Relaxed point defects in CaIr2O4 (Fd-3m)

Each is one defect in a periodic cell, named by the atoms that it adds and removes. Nearby atoms may have rearranged, and its site needn't be the most stable one. Unless it was free, the lattice is the bulk crystal's, which may come from another functional.

Ir in place of one Ca atom (Ca11Ir25O48, charge +1), loosely relaxed in r2SCAN:
84
Lattice="-8.9765 -4.4883 4.4883 -4.4883 4.4883 8.9765 -4.4883 8.9765 -4.4883" pbc="T T T"
Ir -4.496 6.687 -2.295
O -6.558 6.891 -2.069
O -10.981 4.253 -0.222
O -4.606 6.955 -0.232
O -6.491 8.831 -0.222
Ir -2.25 2.232 -0.009
Ir -8.95 4.488 -0.002
Ir -6.68 6.757 -0.007
O -8.722 6.558 0.149
O -4.335 2.042 0.193
O -6.865 4.713 0.188
Ca -7.847 10.122 1.094
Ca -7.844 1.126 1.188
O -11.43 1.99 2.026
O -2.466 2.03 2.044
O -8.728 4.717 2.041
O -4.345 0.155 2.115
O -6.88 6.605 2.067
Ir -2.282 -0.019 2.212
Ir -6.686 4.535 2.248
Ir -12.344 5.607 2.244
Ir -8.939 6.761 2.189
Ir -4.505 2.235 2.254
O -13.717 4.231 2.253
O -10.98 6.997 2.256
O -9.195 -0.218 2.388
O -6.555 2.482 2.433
O -4.627 4.303 2.436
O -9.17 8.825 2.403
Ca -10.212 3.479 3.174
Ca -5.572 7.855 3.412
Ca -5.708 -1.202 3.451
O -9.213 6.873 4.249
O -9.198 -2.019 4.272
O -11.058 -0.196 4.267
O -4.689 2.423 4.307
O -6.513 4.354 4.311
O -11.095 8.748 4.253
Ir -9 0.025 4.445
Ir -13.423 4.514 4.431
Ir -11.253 6.701 4.422
Ir -6.76 2.302 4.48
Ir -4.444 4.471 4.492
Ir -9.015 8.943 4.465
O -6.948 0.251 4.637
O -8.841 2.132 4.617
O -6.967 9.114 4.641
O -8.799 10.982 4.635
O -11.357 4.638 4.752
O -13.309 6.574 4.761
Ca -12.305 1.114 5.607
Ca -7.878 5.579 5.596
Ca -12.371 10.1 5.589
O -11.365 6.567 6.445
O -8.8 0.255 6.489
O -13.291 4.635 6.451
O -8.828 9.119 6.537
O -6.927 2.117 6.557
O -4.247 4.653 6.559
Ir -6.749 0.057 6.679
Ir -8.996 2.291 6.7
Ir -15.667 8.941 6.732
Ir -6.76 8.923 6.698
Ir -11.229 4.493 6.769
Ir -13.438 6.709 6.769
O -11.061 2.454 6.934
O -15.474 6.874 6.91
O -6.548 6.865 6.901
O -13.599 8.744 6.919
O -9.196 4.348 6.96
Ca -9.978 -1.227 7.687
Ca -5.544 3.442 7.909
Ca -10.11 7.839 7.885
O -9.147 2.424 8.769
O -11.073 4.287 8.841
O -13.639 6.904 8.84
Ir -11.202 2.212 8.985
Ir -9.012 4.479 9.009
Ir -15.707 6.711 8.963
O -11.345 0.134 9.121
O -13.247 2.033 9.165
O -6.96 4.662 9.151
O -11.395 2.011 11.045
Ir -13.451 2.211 11.24
